Relaxed structures from a DFT study of Hf on In's site next to interstitial O in In2O3 (Ia-3); on the In site with 6 O at 2.13 to 2.23 Å

They can include metastable forms, forms that only their symmetry keeps from distorting, and reference structures, such as a clean host or a free molecule. Many lattices were held, and may come from another functional. Learned potentials proposed many of the starting structures, and made any amorphous part.

A supercell with the defect (1 Hf, 63 In and 97 O atoms, charge +1), relaxed in r2SCAN:
161
Lattice="0 -10.157 -10.157 0 -10.157 10.157 -10.157 0 10.157" pbc="T T T"
In -2.203 -10.149 -7.617
In 0.001 -7.615 -7.276
O -0.978 -11.573 -6.412
O -1.43 -8.811 -6.034
In -2.541 -12.358 -5.079
In -0.003 -10.16 -5.081
O -1.432 -13.897 -4.106
O -3.647 -8.809 -4.065
O -4.111 -11.586 -3.741
O -0.959 -6.453 -3.678
O -1.335 -11.126 -3.644
In -0.002 -12.705 -2.88
In -2.198 -15.239 -2.537
In -2.884 -10.184 -2.546
In -5.077 -12.71 -2.202
O -3.741 -14.268 -1.425
O -6.429 -11.139 -1.438
O -1.394 -9.157 -1.386
O -0.985 -3.724 -1.384
O -0.97 -13.81 -1.334
O -4.118 -8.756 -1.266
O -2.409 -6.539 -1.344
O -1.416 -16.573 -0.971
O -3.66 -11.497 -0.965
O -1.172 -6.64 -0.529
In -0.004 -20.308 0.001
In -2.54 -13.046 0.003
In -7.617 -12.344 -0.007
In -5.128 -10.203 0.008
Hf -2.632 -8.068 0.049
In -5.052 -5.088 -0.023
In -2.54 -2.874 -0.01
O -3.65 -16.569 0.965
O -1.428 -11.492 0.969
O -6.502 -8.821 0.984
O -3.619 -6.505 1
O -1.427 -1.341 0.969
O -0.973 -18.885 1.347
O -4.11 -13.807 1.341
O -6.064 -11.593 1.35
O -1.057 -8.73 1.319
O -4.092 -3.692 1.329
O -1.337 -14.268 1.432
O -8.823 -11.118 1.423
O -3.743 -9.209 1.421
O -6.398 -6.045 1.409
O -1.322 -4.095 1.406
In -5.12 -7.611 2.234
In -0.001 -2.52 2.216
In -2.877 -15.237 2.545
In -2.862 -5.078 2.54
In -7.291 -10.164 2.552
In -2.192 -10.188 2.567
In -5.083 -12.703 2.884
In -0.006 -7.615 2.867
In -5.071 -2.546 2.872
O -6.428 -14.26 3.647
O -3.753 -11.118 3.647
O -1.338 -6.052 3.648
O -6.408 -4.112 3.645
O -4.103 -16.667 3.724
O -1.332 -16.203 3.679
O -9.196 -13.811 3.744
O -0.96 -11.582 3.737
O -8.823 -9.186 3.658
O -4.107 -6.502 3.736
O -3.74 -0.967 3.656
O -6.055 -8.741 3.752
O -3.657 -13.89 4.112
O -6.506 -11.499 4.112
O -1.425 -8.817 4.094
O -8.715 -6.422 4.101
O -3.645 -3.738 4.096
In -5.112 -15.241 5.046
In -2.534 -17.428 5.089
In -7.627 -13.037 5.081
In -2.552 -12.323 5.06
In -5.088 -10.16 5.091
In -7.615 -7.96 5.082
In -2.539 -7.279 5.08
In -10.121 -5.088 5.076
In -5.074 -5.077 5.077
In -0.003 -5.081 5.082
In -7.608 -2.878 5.071
In -5.08 0.002 5.08
O -1.387 -13.843 5.97
O -8.737 -11.497 6.049
O -3.655 -8.818 6.044
O -6.503 -6.42 6.047
O -6.516 -16.578 6.055
O -3.771 -16.184 6.434
O -6.059 -13.804 6.411
O -4.109 -11.578 6.418
O -9.186 -8.739 6.41
O -0.971 -6.509 6.416
O -6.043 -3.654 6.411
O -6.406 -19.341 6.515
O -8.825 -14.269 6.507
O -1.339 -11.12 6.502
O -6.423 -9.187 6.513
O -3.739 -6.048 6.502
O -8.808 -4.102 6.504
In -5.067 -17.771 7.278
In -5.077 -7.615 7.279
In -2.291 -15.067 7.441
In -7.274 -15.232 7.615
In -7.959 -10.168 7.615
In -2.877 -10.148 7.621
In -7.267 -5.079 7.611
In -10.12 -7.63 7.935
In -10.151 -17.773 7.958
In -5.108 -12.67 7.954
O -8.802 -16.212 8.735
O -3.767 -14.198 8.701
O -6.426 -11.119 8.742
O -1.333 -9.181 8.733
O -8.825 -6.035 8.728
O -6.017 -16.669 8.818
O -9.191 -11.581 8.815
O -4.106 -8.722 8.817
O -6.058 -6.506 8.819
O -9.202 -1.441 8.822
O -8.721 -18.983 9.185
O -6.51 -13.904 9.189
O -3.647 -11.477 9.189
O -8.75 -8.817 9.187
O -6.51 -3.741 9.185
In -7.612 -17.436 10.153
In -10.153 -15.238 10.157
In -7.616 -12.361 10.161
In -10.153 -10.171 10.154
In -5.073 -10.152 10.159
In -2.538 -7.953 10.156
In -7.616 -7.279 10.162
In -5.08 -5.079 10.16
In -10.049 -4.963 10.165
O -8.732 -13.897 11.126
O -6.509 -8.823 11.127
O -8.684 -3.707 11.17
O -9.176 -16.663 11.498
O -6.041 -11.592 11.494
O -9.187 -6.498 11.491
O -8.82 -11.123 11.581
O -3.739 -9.183 11.582
O -6.419 -6.052 11.586
In -10.152 -12.705 12.355
In -5.075 -7.62 12.351
In -7.947 -15.233 12.687
In -7.272 -10.16 12.697
In -7.955 -5.094 12.717
O -8.825 -9.181 13.792
O -9.172 -13.811 13.892
O -6.048 -8.731 13.901
O -6.499 -11.496 14.261
O -8.737 -6.422 14.267
In -10.151 -10.151 15.234
In -7.618 -7.96 15.235
O -8.724 -11.491 16.201
O -9.183 -8.73 16.57
In -10.142 -12.687 17.419
In -7.962 -10.154 17.768
